Relaxed structures: PbZrO3/LaInO3 on LaInO3(001)

Each layer is strained to the substrate's lattice, and an alloy is one ordered cell. In a superlattice, the layers' middles were held while the interfaces relaxed.

A superlattice of the two layers (In11La11O72Pb13Zr13), relaxed in r2SCAN:
120
Lattice="5.839 0 0 0 5.839 0 0 0 49.5762" pbc="T T T"
In 0.009 5.823 0
O 4.123 1.292 0.511
O 4.557 4.147 0.532
O 2.321 3.125 2.044
O 0.623 0.233 2.084
La 5.781 2.65 2.062
La 2.976 5.577 2.075
O 4.08 1.17 3.644
O 4.676 4.083 3.644
In 5.831 0.003 4.134
In 2.93 2.923 4.138
O 1.16 1.768 4.61
O 1.77 4.686 4.598
La 2.846 0.276 6.192
O 3.579 2.665 6.197
La 0.073 3.194 6.192
O 5.183 5.586 6.193
O 1.163 1.755 7.761
O 1.756 4.675 7.761
In 0 0 8.254
In 2.92 2.92 8.254
O 4.083 1.164 8.748
O 4.676 4.084 8.748
O 0.657 0.254 10.318
La 5.765 2.645 10.318
O 2.262 3.173 10.318
La 2.993 5.564 10.318
O 4.083 1.164 11.888
O 4.676 4.084 11.888
In 0 0 12.382
In 2.92 2.92 12.382
O 1.163 1.755 12.875
O 1.756 4.675 12.875
La 2.846 0.275 14.445
O 3.577 2.666 14.445
La 0.074 3.194 14.445
O 5.182 5.585 14.445
O 1.161 1.753 16.007
O 1.754 4.672 16.013
In 5.835 0.002 16.508
In 2.92 2.914 16.509
O 4.073 1.155 16.999
O 4.67 4.088 17.019
O 0.652 0.247 18.564
La 5.769 2.652 18.596
O 2.272 3.165 18.565
La 2.985 5.547 18.57
O 4.082 1.173 20.133
O 4.66 4.083 20.212
In 5.834 0.016 20.626
In 2.895 2.868 20.641
O 1.045 1.846 21.02
O 1.704 4.63 21.066
Pb 2.857 0.029 22.636
La 0.037 3.198 22.637
O 3.478 2.944 22.752
O 5.364 5.648 22.756
O 1.193 1.723 24.385
O 1.57 4.521 24.367
Zr 5.82 0.078 24.769
Zr 2.915 2.91 24.753
O 4.17 1.282 25.12
O 4.56 4.197 25.075
O 2.526 3.064 26.831
Pb 5.788 3.054 26.823
O 0.41 5.724 26.829
Pb 2.977 5.695 26.872
O 4.187 1.277 28.616
O 4.543 4.222 28.58
Zr 0.004 0.04 28.9
Zr 2.913 2.902 28.902
O 1.279 1.644 29.199
O 1.637 4.565 29.225
O 3.33 2.97 30.969
Pb 0.028 3.056 30.979
O 5.445 5.727 30.966
Pb 2.877 5.828 30.966
O 1.26 1.658 32.73
O 1.66 4.577 32.73
Zr 0 0 33.037
Zr 2.92 2.92 33.037
O 4.179 1.262 33.344
O 4.579 4.181 33.344
O 0.407 0.049 35.104
Pb 5.802 2.84 35.104
O 2.513 2.969 35.104
Pb 2.957 5.759 35.104
O 4.179 1.262 36.865
O 4.579 4.181 36.865
Zr 0 0 37.172
Zr 2.92 2.92 37.172
O 1.26 1.658 37.479
O 1.66 4.577 37.479
Pb 2.882 0.08 39.239
O 3.326 2.87 39.239
Pb 0.037 2.999 39.239
O 5.432 5.79 39.239
O 1.263 1.657 41.001
O 1.661 4.58 40.992
Zr 5.837 0.014 41.312
Zr 2.919 2.908 41.3
O 4.184 1.272 41.605
O 4.569 4.189 41.608
Pb 5.782 2.923 43.377
O 2.519 3.044 43.372
Pb 2.936 5.674 43.37
O 0.411 5.808 43.372
O 4.204 1.301 45.136
O 4.548 4.211 45.101
Zr 5.833 0.017 45.45
Zr 2.919 2.887 45.427
O 1.246 1.679 45.726
O 1.658 4.579 45.737
Pb 0.044 3.014 47.481
O 3.317 3.036 47.521
Pb 2.897 5.734 47.5
O 5.42 5.724 47.487
O 1.141 1.848 49.339
O 1.832 4.704 49.348
Zr 2.894 2.889 49.564
